Relaxed crystal structures

Cu2Zn7Se8 (Imm2), relaxed in r2SCAN:
{"group": "Imm2", "cell": {"a": 8.187, "b": 8.004, "c": 11.381}, "sites": [["Cu", "4c", 0.1424, 0, 0.065], ["Zn", "2b", 0, 0.5, 0.5086], ["Zn", "2b", 0, 0.5, 0.018], ["Zn", "2a", 0, 0, 0.5229], ["Zn", "8e", 0.25, 0.244, 0.2683], ["Se", "4d", 0, 0.2468, 0.1429], ["Se", "4d", 0, 0.2546, 0.6441], ["Se", "4c", 0.2603, 0, 0.8824], ["Se", "4c", 0.2488, 0, 0.3983]]}

Cu4Si (P213), relaxed in r2SCAN:
{"group": "P2_13", "cell": {"a": 6.159}, "sites": [["Si", "4a", 0.691, 0.691, 0.691], ["Cu", "4a", 0.0628, 0.0628, 0.0628], ["Cu", "12b", 0.1288, 0.2007, 0.4556]]}

CuZn32Se32 (R3m), relaxed in r2SCAN:
{"group": "R3m", "cell": {"a": 16.108, "c": 19.714}, "sites": [["Cu", "3a", 0, 0, 0.3045], ["Zn", "3a", 0, 0, 0.0005], ["Zn", "3a", 0, 0, 0.4993], ["Zn", "9b", 0.833, 0.167, 0.1655], ["Zn", "9b", 0.1704, 0.8296, 0.3368], ["Zn", "9b", 0.0841, 0.9159, 0.1647], ["Zn", "9b", 0.9123, 0.0877, 0.3353], ["Zn", "9b", 0.2505, 0.7495, 0.5007], ["Zn", "9b", 0.0831, 0.9169, 0.6666], ["Zn", "18c", 0.917, 0.3345, 0.3335], ["Zn", "18c", 0.7497, 0.0004, 0.5007], ["Se", "3a", 0, 0, 0.1259], ["Se", "3a", 0, 0, 0.6244], ["Se", "9b", 0.8318, 0.1682, 0.2907], ["Se", "9b", 0.1668, 0.8332, 0.4604], ["Se", "9b", 0.0863, 0.9137, 0.2905], ["Se", "9b", 0.9162, 0.0838, 0.4592], ["Se", "9b", 0.2503, 0.7497, 0.6255], ["Se", "9b", 0.083, 0.917, 0.7916], ["Se", "18c", 0.9173, 0.3337, 0.458], ["Se", "18c", 0.7498, -0.0006, 0.6254]]}

CuZn32Te32 (R3m), relaxed in r2SCAN:
{"group": "R3m", "cell": {"a": 17.324, "c": 21.235}, "sites": [["Cu", "3a", 0, 0, 0.3374], ["Zn", "3a", 0, 0, 0.0004], ["Zn", "3a", 0, 0, 0.496], ["Zn", "9b", 0.8332, 0.1668, 0.1665], ["Zn", "9b", 0.1687, 0.8313, 0.3348], ["Zn", "9b", 0.0838, 0.9162, 0.1651], ["Zn", "9b", 0.9161, 0.0839, 0.3354], ["Zn", "9b", 0.2502, 0.7498, 0.5005], ["Zn", "9b", 0.0828, 0.9172, 0.6668], ["Zn", "18c", 0.9166, 0.3333, 0.3334], ["Zn", "18c", 0.7491, 0.0002, 0.5011], ["Te", "3a", 0, 0, 0.1254], ["Te", "3a", 0, 0, 0.6233], ["Te", "9b", 0.8335, 0.1665, 0.2916], ["Te", "9b", 0.1667, 0.8333, 0.4593], ["Te", "9b", 0.0857, 0.9143, 0.2899], ["Te", "9b", 0.9155, 0.0845, 0.4599], ["Te", "9b", 0.2501, 0.7499, 0.6253], ["Te", "9b", 0.0832, 0.9168, 0.7918], ["Te", "18c", 0.9172, 0.3338, 0.458], ["Te", "18c", 0.7497, 0.9992, 0.6257]]}

CuZn36Se36 (P3m1), relaxed in r2SCAN:
{"group": "P3m1", "cell": {"a": 12.015, "c": 13.196}, "sites": [["Cu", "1a", 0, 0, 0.3635], ["Zn", "3d", 0.1118, 0.8882, -0.004], ["Zn", "3d", 0.4443, 0.5557, 0.0005], ["Zn", "3d", 0.7781, 0.2219, 0.0025], ["Zn", "3d", 0.1124, 0.8876, 0.5022], ["Zn", "3d", 0.4445, 0.5555, 0.5001], ["Zn", "3d", 0.7741, 0.2259, 0.504], ["Zn", "3d", 0.8934, 0.1066, 0.2493], ["Zn", "3d", 0.5563, 0.4437, 0.2491], ["Zn", "3d", 0.223, 0.777, 0.2492], ["Zn", "3d", 0.8886, 0.1114, 0.7499], ["Zn", "3d", 0.5554, 0.4446, 0.7532], ["Zn", "3d", 0.223, 0.777, 0.7494], ["Se", "3d", 0.1135, 0.8865, 0.182], ["Se", "3d", 0.4447, 0.5553, 0.1871], ["Se", "3d", 0.7796, 0.2204, 0.1889], ["Se", "3d", 0.1113, 0.8887, 0.6878], ["Se", "3d", 0.4449, 0.5551, 0.6865], ["Se", "3d", 0.7771, 0.2229, 0.6895], ["Se", "3d", 0.8868, 0.1132, 0.4399], ["Se", "3d", 0.5554, 0.4446, 0.4365], ["Se", "3d", 0.2224, 0.7776, 0.4363], ["Se", "3d", 0.8886, 0.1114, 0.936], ["Se", "3d", 0.5556, 0.4444, 0.9394], ["Se", "3d", 0.2231, 0.7769, 0.9354]]}

Zn36SiSe35 (P31m), relaxed in r2SCAN:
{"group": "P31m", "cell": {"a": 13.851, "c": 9.858}, "sites": [["Si", "1a", 0, 0, 0.009], ["Se", "3c", 0.5006, 0, 0.0004], ["Se", "2b", "1/3", "2/3", 0], ["Se", "6d", 0.1654, 0.331, 0.0004], ["Se", "3c", 0.1669, 0, 0.3369], ["Se", "3c", 0.6666, 0, 0.3324], ["Se", "6d", 0.1667, 0.4999, 0.3332], ["Se", "3c", 0.3343, 0, 0.6682], ["Se", "3c", 0.8325, 0, 0.6628], ["Se", "6d", 0.3331, 0.4999, 0.6668], ["Zn", "1a", 0, 0, 0.2445], ["Zn", "3c", 0.5, 0, 0.2497], ["Zn", "2b", "1/3", "2/3", 0.2496], ["Zn", "6d", 0.1652, 0.3318, 0.2505], ["Zn", "3c", 0.1681, 0, 0.5835], ["Zn", "3c", 0.6655, 0, 0.581], ["Zn", "6d", 0.1666, 0.5, 0.5825], ["Zn", "3c", 0.3337, 0, 0.917], ["Zn", "3c", 0.8358, 0, 0.9092], ["Zn", "6d", 0.3325, 0.4989, 0.9161]]}

Zn16SiTe15 (I-43m), relaxed in r2SCANh:
{"group": "I-43m", "cell": {"a": 12.143}, "sites": [["Si", "2a", 0, 0, 0], ["Te", "6b", 0, 0.5, 0.5], ["Te", "24g", 0.248, 0.248, 0.0012], ["Zn", "8c", 0.1137, 0.1137, 0.1137], ["Zn", "24g", 0.3743, 0.3743, 0.1261]]}

Zn32SiTe31 (P-4m2), relaxed in r2SCAN:
{"group": "P-4m2", "cell": {"a": 8.627, "c": 24.363}, "sites": [["Si", "1a", 0, 0, 0], ["Te", "1b", 0.5, 0.5, 0], ["Te", "2g", 0, 0.5, -0.0006], ["Te", "8l", 0.2455, 0.2489, 0.1227], ["Te", "2e", 0, 0, 0.249], ["Te", "2f", 0.5, 0.5, 0.2475], ["Te", "2g", 0, 0.5, 0.2492], ["Te", "2g", 0, 0.5, 0.7516], ["Te", "8l", 0.2506, 0.2501, 0.3743], ["Te", "1c", 0.5, 0.5, 0.5], ["Te", "1d", 0, 0, 0.5], ["Te", "2g", 0, 0.5, 0.4998], ["Zn", "4j", 0.2496, 0, 0.1857], ["Zn", "4k", 0.2472, 0.5, 0.1852], ["Zn", "4j", 0.2504, 0, 0.4371], ["Zn", "4k", 0.2503, 0.5, 0.4371], ["Zn", "4j", 0.2494, 0, 0.6883], ["Zn", "4k", 0.2506, 0.5, 0.6891], ["Zn", "4j", 0.2349, 0, 0.9452], ["Zn", "4k", 0.2498, 0.5, 0.9373]]}

Zn30SiTe29 (P1), relaxed in r2SCAN:
{"group": "P1", "cell": {"a": 8.612, "b": 18.248, "c": 11.422, "alpha": 74.76, "beta": 79.15, "gamma": 90}, "sites": [["Si", "1a", 0.0008, 0.0032, -0.0039], ["Te", "1a", 0.0002, 0.3325, -0.0006], ["Te", "1a", -0.0003, 0.6675, 0.0007], ["Te", "1a", 0.5001, 0.0012, -0.0005], ["Te", "1a", 0.5002, 0.3313, -0.0005], ["Te", "1a", 0.4998, 0.6677, 0.0007], ["Te", "1a", 0.1949, 0.1302, 0.1966], ["Te", "1a", 0.2005, 0.4669, 0.1999], ["Te", "1a", 0.1993, 0.8026, 0.1988], ["Te", "1a", 0.7063, 0.1302, 0.1974], ["Te", "1a", 0.6996, 0.4669, 0.1997], ["Te", "1a", 0.701, 0.8025, 0.1991], ["Te", "1a", 0.401, 0.265, 0.3966], ["Te", "1a", 0.4003, 0.6015, 0.4005], ["Te", "1a", 0.4, 0.9334, 0.4], ["Te", "1a", 0.9003, 0.2664, 0.398], ["Te", "1a", 0.8993, 0.6008, 0.401], ["Te", "1a", 0.8992, 0.9322, 0.4026], ["Te", "1a", 0.1007, 0.0676, 0.5976], ["Te", "1a", 0.101, 0.3997, 0.5986], ["Te", "1a", 0.0996, 0.7336, 0.6027], ["Te", "1a", 0.6, 0.0667, 0.5998], ["Te", "1a", 0.5997, 0.3989, 0.5991], ["Te", "1a", 0.5986, 0.7344, 0.6043], ["Te", "1a", 0.296, 0.1982, 0.7979], ["Te", "1a", 0.3002, 0.5326, 0.8009], ["Te", "1a", 0.2966, 0.87, 0.8049], ["Te", "1a", 0.8053, 0.1982, 0.7984], ["Te", "1a", 0.7994, 0.5327, 0.8005], ["Te", "1a", 0.8008, 0.8698, 0.8054], ["Zn", "1a", 0.2497, 0.2476, -0.0018], ["Zn", "1a", 0.2496, 0.5835, 0.0004], ["Zn", "1a", 0.2324, 0.9253, 0.0044], ["Zn", "1a", 0.7511, 0.2474, -0.0012], ["Zn", "1a", 0.7502, 0.5836, 0.0002], ["Zn", "1a", 0.7654, 0.9253, 0.0051], ["Zn", "1a", 0.45, 0.0508, 0.1996], ["Zn", "1a", 0.4503, 0.3825, 0.1988], ["Zn", "1a", 0.45, 0.7185, 0.1999], ["Zn", "1a", 0.9525, 0.0383, 0.1897], ["Zn", "1a", 0.9502, 0.3832, 0.199], ["Zn", "1a", 0.9495, 0.7177, 0.2013], ["Zn", "1a", 0.149, 0.1819, 0.3962], ["Zn", "1a", 0.1503, 0.5173, 0.4002], ["Zn", "1a", 0.1496, 0.8493, 0.4018], ["Zn", "1a", 0.6524, 0.1811, 0.3977], ["Zn", "1a", 0.6495, 0.5167, 0.4005], ["Zn", "1a", 0.6493, 0.8493, 0.4021], ["Zn", "1a", 0.3497, 0.3145, 0.5986], ["Zn", "1a", 0.3499, 0.6501, 0.6027], ["Zn", "1a", 0.3488, 0.9832, 0.6002], ["Zn", "1a", 0.8508, 0.3152, 0.6001], ["Zn", "1a", 0.8487, 0.6504, 0.6024], ["Zn", "1a", 0.8508, 0.9836, 0.6017], ["Zn", "1a", 0.0473, 0.1037, 0.8123], ["Zn", "1a", 0.0501, 0.4489, 0.8], ["Zn", "1a", 0.0497, 0.7852, 0.8016], ["Zn", "1a", 0.5503, 0.1182, 0.7998], ["Zn", "1a", 0.5498, 0.4482, 0.8004], ["Zn", "1a", 0.5488, 0.7863, 0.8043]]}
